Relaxed structures from a DFT study of the Σ55 (9-52)[11-2] symmetric tilt grain boundary in bcc W

They can include metastable forms and reference structures, such as a clean host or a free molecule. Learned potentials proposed many of the starting structures, and made any amorphous part.

One form of the boundary (W82), relaxed in r2SCAN:
82
Lattice="7.7624 0 0 -1.2937 6.7844 0 0 0 25.4589" pbc="T T T"
W 4.198 5.146 0.177
W -0.976 6.006 0.484
W 2.901 0.091 0.784
W 5.489 0.948 1.067
W 0.344 1.816 1.36
W 2.905 2.678 1.745
W 5.473 3.56 1.991
W 0.299 4.397 2.275
W 2.909 5.267 2.575
W 5.468 6.111 2.931
W 1.6 0.247 3.214
W 4.279 1.071 3.476
W 6.885 1.911 3.601
W 1.603 2.762 4.257
W 4.085 3.733 4.532
W 6.616 4.558 4.732
W 1.521 5.424 4.78
W 3.382 1.166 5.941
W 6.049 2.032 5.893
W 0.851 0.341 6.141
W 4.837 6.155 6.416
W 2.357 5.304 7.072
W -0.249 4.463 7.197
W 4.834 3.639 7.459
W 2.233 2.719 7.742
W -0.325 1.875 8.098
W 4.827 1.005 8.398
W 2.239 0.168 8.682
W 6.139 6.07 8.928
W 3.578 5.208 9.313
W 0.961 4.34 9.606
W 6.135 3.483 9.889
W 3.553 2.614 10.189
W 0.963 1.753 10.496
W 6.141 0.894 10.791
W 3.552 0.035 11.101
W -0.326 5.951 11.396
W 4.852 5.088 11.701
W 2.266 4.226 12.006
W -0.317 3.357 12.302
W 4.856 2.498 12.612
W 2.271 1.639 12.906
W 7.444 0.779 13.213
W 3.568 6.694 13.513
W 0.98 5.837 13.797
W 6.125 4.968 14.089
W 3.564 4.107 14.475
W 0.995 3.224 14.72
W 6.169 2.388 15.005
W 3.56 1.517 15.305
W 1.001 0.673 15.66
W 4.869 6.537 15.943
W 2.19 5.713 16.205
W -0.416 4.873 16.331
W 4.866 4.022 16.987
W 2.384 3.051 17.261
W 4.948 1.36 17.509
W -0.147 2.226 17.461
W 0.42 4.753 18.623
W 3.087 5.618 18.671
W 5.618 6.443 18.871
W 1.631 0.63 19.145
W 4.112 1.481 19.801
W 6.718 2.321 19.926
W 1.635 3.145 20.189
W 4.235 4.065 20.472
W 6.794 4.91 20.827
W 1.641 5.78 21.127
W 4.23 6.616 21.411
W 0.33 0.715 21.657
W 2.89 1.576 22.043
W 5.508 2.444 22.335
W 0.333 3.302 22.619
W 2.916 4.171 22.919
W 5.506 5.031 23.226
W 0.328 5.891 23.52
W 2.917 6.75 23.83
W 6.794 0.833 24.126
W 1.617 1.696 24.431
W 4.202 2.559 24.736
W 6.786 3.427 25.031
W 1.613 4.286 25.341

One form of the boundary (W84), relaxed in r2SCAN:
84
Lattice="7.7624 0 0 -1.2937 6.7844 0 0 0 26.084" pbc="T T T"
W -0.555 5.777 0.118
W 2.032 6.634 0.424
W 5.913 0.711 0.728
W 0.732 1.568 1.014
W 3.337 2.439 1.316
W 5.906 3.302 1.626
W 0.717 4.169 1.893
W 3.343 5.043 2.229
W 5.896 5.904 2.578
W 0.742 6.769 2.848
W 4.629 0.832 3.177
W 7.192 1.674 3.409
W 2.062 2.551 3.646
W 4.617 3.451 4.095
W -0.572 4.337 4.285
W 2.106 5.128 4.516
W 4.559 5.967 5.188
W 0.738 0.042 5.336
W 3.286 1.148 5.731
W 5.882 1.906 5.799
W 0.751 2.696 5.836
W 1.782 5.549 6.977
W -0.791 4.661 7.094
W 4.451 3.833 7.228
W 1.974 2.981 7.939
W 7.032 2.101 8.138
W 4.427 1.21 8.284
W 1.8 0.383 8.587
W 5.693 6.298 8.833
W 3.156 5.454 9.231
W 0.515 4.596 9.585
W 5.702 3.728 9.821
W 3.167 2.846 10.18
W 0.549 1.989 10.459
W 5.721 1.125 10.739
W 3.13 0.262 11.041
W -0.759 6.192 11.328
W 4.431 5.333 11.639
W 1.843 4.474 11.959
W 7.015 3.606 12.256
W 4.437 2.734 12.564
W 1.842 1.869 12.864
W 7.023 1.007 13.16
W 4.437 0.15 13.466
W 0.555 6.073 13.77
W 5.737 5.216 14.056
W 3.131 4.345 14.358
W 0.563 3.482 14.668
W 5.751 2.615 14.935
W 3.125 1.742 15.271
W 0.573 0.881 15.62
W 5.726 0.015 15.89
W 1.84 5.952 16.219
W -0.723 5.11 16.451
W 4.407 4.233 16.688
W 1.852 3.333 17.138
W 7.041 2.447 17.327
W 4.363 1.657 17.558
W 1.91 0.818 18.23
W 5.73 6.742 18.379
W 0.587 4.878 18.841
W 3.183 5.637 18.773
W 5.718 4.088 18.878
W 4.687 1.236 20.019
W 7.26 2.123 20.136
W 2.017 2.951 20.27
W 4.495 3.804 20.981
W -0.563 4.683 21.18
W 2.042 5.574 21.326
W 4.669 6.401 21.629
W 0.776 0.487 21.875
W 3.312 1.331 22.273
W 5.954 2.188 22.627
W 0.766 3.057 22.863
W 3.302 3.939 23.222
W 5.92 4.796 23.501
W 0.748 5.66 23.781
W 3.339 6.523 24.083
W 7.227 0.592 24.37
W 2.038 1.451 24.681
W 4.626 2.311 25.001
W -0.546 3.179 25.298
W 2.032 4.051 25.606
W 4.627 4.915 25.906

One form of the boundary (W82), relaxed in r2SCAN:
82
Lattice="7.7624 0 0 -1.2937 6.7844 0 0 0 25.4096" pbc="T T T"
W 5.157 4.364 0.157
W -0.01 5.22 0.455
W 2.578 6.075 0.74
W 6.452 0.172 1.071
W 1.272 1.035 1.359
W 3.872 1.891 1.67
W 6.439 2.755 2.013
W 1.262 3.618 2.266
W 3.865 4.464 2.539
W 6.469 5.335 2.848
W 1.289 6.209 3.146
W 5.135 0.313 3.473
W -0.008 1.178 3.793
W 2.598 2.011 4.032
W 5.122 2.822 4.569
W -0.08 3.738 4.775
W 2.539 4.588 4.912
W 5.108 5.454 5.084
W 0.062 6.428 5.493
W 3.907 0.214 6.124
W 6.542 0.921 6.284
W 1.629 2.244 6.451
W 1.244 4.708 7.305
W 6.399 5.169 7.334
W 3.853 4.414 7.41
W 6.69 2.714 8.096
W 3.971 1.85 8.231
W 1.361 0.682 8.473
W 6.462 0.095 8.966
W 2.624 6.039 9.247
W -0.011 5.12 9.663
W 5.154 4.267 9.871
W 2.566 3.404 10.053
W 0.039 2.526 10.466
W 5.192 1.698 10.734
W 2.604 0.845 11.024
W 6.475 6.741 11.366
W 3.887 5.873 11.66
W 1.323 5.011 11.974
W 6.478 4.143 12.284
W 3.887 3.286 12.539
W 1.312 2.42 12.862
W 6.478 1.565 13.16
W 3.891 0.71 13.445
W 0.017 6.612 13.776
W 5.197 5.749 14.063
W 2.597 4.894 14.375
W 0.03 4.03 14.718
W 5.206 3.166 14.97
W 2.604 2.32 15.244
W -0.001 1.45 15.552
W 5.18 0.576 15.851
W 1.334 6.472 16.178
W 6.477 5.607 16.498
W 3.87 4.774 16.736
W 1.346 3.962 17.274
W 6.548 3.046 17.479
W 3.93 2.197 17.616
W 1.361 1.331 17.789
W 6.406 0.356 18.198
W 2.562 6.571 18.828
W -0.073 5.863 18.988
W 4.839 4.54 19.156
W 0.07 1.615 20.039
W 5.225 2.076 20.01
W 2.616 2.37 20.115
W -0.222 4.07 20.801
W 2.498 4.935 20.935
W 5.108 6.102 21.177
W 0.006 6.69 21.671
W 3.845 0.746 21.951
W 6.48 1.664 22.368
W 1.315 2.517 22.575
W 3.903 3.38 22.758
W 6.429 4.258 23.171
W 1.277 5.086 23.438
W 3.865 5.939 23.729
W -0.007 0.044 24.071
W 2.581 0.912 24.365
W 5.146 1.774 24.678
W -0.009 2.641 24.988
W 2.581 3.498 25.244

One form of the boundary (W162), relaxed in r2SCAN:
162
Lattice="9.0561 -6.7844 0 6.4687 6.7844 0 0 0 25.1824" pbc="T T T"
W 7.569 -1.28 0.231
W 6.264 5.519 0.27
W 2.38 -0.399 0.53
W 10.15 -0.414 0.568
W 4.973 0.465 0.823
W 12.744 0.453 0.887
W 8.847 -5.463 1.175
W 7.559 1.326 1.15
W 2.371 2.193 1.45
W 10.147 2.168 1.477
W 6.273 -3.755 1.768
W 4.963 3.058 1.751
W 8.85 -2.879 2.081
W 7.55 3.91 2.054
W 3.674 -2.021 2.308
W 11.449 -2.009 2.389
W 6.299 -1.159 2.588
W 14.021 -1.151 2.735
W 1.068 -0.281 2.974
W 8.834 -0.28 2.988
W 3.65 0.598 3.185
W 11.423 0.562 3.293
W 6.278 1.461 3.528
W 7.565 -5.359 3.618
W 10.137 -4.484 3.922
W 8.818 2.307 3.927
W 4.939 -3.635 4.17
W 3.664 3.21 4.212
W 7.601 -2.774 4.515
W 6.305 4.012 4.493
W 8.917 4.882 4.65
W 10.209 -1.911 4.706
W 5.086 -1.054 4.796
W 12.708 -1.06 5.261
W 15.285 -0.168 5.487
W 7.491 -0.106 5.475
W 2.337 0.735 5.614
W 9.953 0.72 5.74
W 4.915 1.592 5.778
W 12.573 1.617 5.865
W 8.944 -4.452 6.479
W 11.663 -3.477 7.042
W 6.514 -2.573 7.044
W 9.2 -1.8 6.985
W 4.055 -0.9 6.97
W 5.219 4.091 6.998
W 7.853 4.977 6.976
W 10.535 3.182 7.346
W 7.915 2.305 7.496
W 5.434 1.472 8.204
W 13.316 1.513 8.195
W 10.664 0.641 8.291
W 2.713 0.776 8.365
W 7.973 -0.165 8.583
W 6.64 6.625 8.566
W 13.116 -1.109 8.835
W 5.408 -1.087 9.081
W 10.565 -1.946 9.208
W 2.749 -1.974 9.288
W 7.964 -2.803 9.5
W 6.65 3.964 9.52
W 5.368 -3.668 9.819
W 4.055 3.147 9.801
W 10.519 -4.51 10.092
W 9.257 2.248 10.064
W 6.697 1.396 10.447
W 7.98 -5.391 10.466
W 11.844 0.513 10.72
W 4.05 0.54 10.787
W 1.473 -0.333 11.038
W 9.26 -0.337 11.01
W 5.375 5.574 11.319
W 6.682 -1.208 11.364
W 11.847 -2.065 11.614
W 4.064 -2.066 11.662
W 9.256 -2.925 11.916
W 7.949 3.862 11.942
W 6.672 -3.786 12.246
W 5.367 2.996 12.246
W 2.776 2.131 12.542
W 10.547 2.138 12.512
W 7.956 1.28 12.822
W 9.261 -5.519 12.862
W 13.145 0.399 13.121
W 5.375 0.414 13.159
W 10.552 -0.465 13.414
W 2.781 -0.453 13.478
W 7.966 -1.326 13.741
W 6.678 5.463 13.766
W 13.154 -2.193 14.041
W 5.378 -2.168 14.069
W 10.562 -3.058 14.342
W 9.252 3.755 14.359
W 7.975 -3.91 14.645
W 6.675 2.879 14.672
W 11.851 2.021 14.899
W 4.076 2.009 14.98
W 9.225 1.159 15.179
W 1.504 1.151 15.326
W 6.691 0.28 15.58
W 14.457 0.281 15.565
W 11.875 -0.598 15.776
W 4.102 -0.562 15.884
W 9.247 -1.461 16.119
W 7.96 5.359 16.209
W 6.707 -2.307 16.519
W 5.388 4.484 16.514
W 11.861 -3.21 16.803
W 10.586 3.635 16.761
W 9.22 -4.012 17.084
W 7.924 2.774 17.106
W 6.608 -4.882 17.241
W 5.316 1.911 17.297
W 10.439 1.054 17.387
W 2.816 1.06 17.852
W 8.034 0.106 18.066
W 0.24 0.168 18.079
W 13.188 -0.735 18.205
W 5.571 -0.72 18.331
W 10.609 -1.592 18.369
W 2.952 -1.617 18.456
W 6.58 4.452 19.07
W 7.672 -4.977 19.567
W 10.306 -4.091 19.589
W 11.47 0.9 19.561
W 6.325 1.8 19.576
W 9.011 2.573 19.635
W 3.862 3.477 19.634
W 4.99 -3.182 19.938
W 7.61 -2.305 20.087
W 2.209 -1.513 20.786
W 10.091 -1.472 20.795
W 4.861 -0.641 20.882
W 12.812 -0.776 20.956
W 8.885 -6.625 21.158
W 7.552 0.165 21.174
W 2.409 1.109 21.427
W 10.117 1.087 21.672
W 4.96 1.946 21.799
W 12.776 1.974 21.879
W 8.875 -3.964 22.111
W 7.561 2.803 22.091
W 11.47 -3.147 22.392
W 10.157 3.668 22.41
W 6.268 -2.248 22.655
W 5.006 4.51 22.683
W 8.828 -1.396 23.038
W 7.545 5.391 23.057
W 3.681 -0.513 23.312
W 11.475 -0.54 23.378
W 6.265 0.337 23.601
W 14.051 0.333 23.63
W 10.15 -5.574 23.91
W 8.843 1.208 23.956
W 3.677 2.065 24.206
W 11.461 2.066 24.253
W 7.576 -3.862 24.534
W 6.269 2.925 24.507
W 10.158 -2.996 24.837
W 8.853 3.786 24.837
W 4.978 -2.138 25.103
W 12.748 -2.131 25.133

The cleaved cell (W82), relaxed in r2SCAN:
82
Lattice="7.7624 0 0 -1.2937 6.7844 0 0 0 38.4589" pbc="T T F"
W 6.161 1.958 7.04
W 3.643 1.116 7.326
W 1.026 0.264 7.565
W 4.909 6.236 7.815
W 2.308 5.358 8.109
W -0.336 4.51 8.366
W 4.834 3.61 8.611
W 2.242 2.749 8.911
W -0.335 1.894 9.231
W 4.826 1.012 9.569
W 2.247 0.151 9.848
W 6.119 6.075 10.149
W 3.53 5.201 10.445
W 0.941 4.343 10.743
W 6.11 3.478 11.049
W 3.526 2.621 11.356
W 0.955 1.76 11.679
W 6.136 0.901 11.978
W 3.552 0.033 12.271
W -0.327 5.946 12.571
W 4.838 5.087 12.866
W 2.258 4.228 13.174
W -0.326 3.365 13.47
W 4.842 2.503 13.782
W 2.258 1.64 14.074
W 7.427 0.78 14.381
W 3.55 6.696 14.678
W 0.967 5.839 14.961
W 6.11 4.971 15.254
W 3.55 4.11 15.632
W 0.982 3.224 15.882
W 6.157 2.387 16.167
W 3.547 1.522 16.469
W 0.993 0.674 16.825
W 4.859 6.535 17.113
W 2.178 5.715 17.372
W -0.424 4.871 17.492
W 4.86 4.022 18.163
W 2.373 3.056 18.429
W -0.161 2.228 18.625
W 4.933 1.361 18.672
W 0.405 4.753 19.787
W 3.074 5.621 19.834
W 5.607 6.448 20.03
W 1.626 0.63 20.296
W 4.104 1.479 20.967
W 6.706 2.323 21.087
W 1.625 3.143 21.346
W 4.228 4.067 21.633
W 6.781 4.914 21.99
W 1.628 5.779 22.292
W 4.216 6.616 22.577
W 0.315 0.718 22.827
W 2.875 1.579 23.205
W 5.496 2.447 23.498
W 0.315 3.303 23.781
W 2.899 4.173 24.077
W 5.493 5.033 24.385
W 0.314 5.896 24.677
W 2.908 6.757 24.989
W 6.786 0.836 25.285
W 1.603 1.695 25.593
W 4.201 2.553 25.888
W 6.787 3.425 26.188
W 1.608 4.293 26.481
W 4.189 5.152 26.78
W -1.002 6.013 27.102
W 2.875 0.086 27.41
W 5.469 0.95 27.716
W 0.296 1.809 28.014
W 2.884 2.682 28.309
W 5.481 3.543 28.611
W 0.298 4.404 28.89
W 2.9 5.286 29.228
W 5.477 6.141 29.547
W 1.6 0.218 29.848
W 4.192 1.118 30.093
W 6.836 1.966 30.35
W 1.675 2.843 30.644
W 4.26 3.656 30.894
W 6.877 4.508 31.133
W 1.632 5.35 31.419
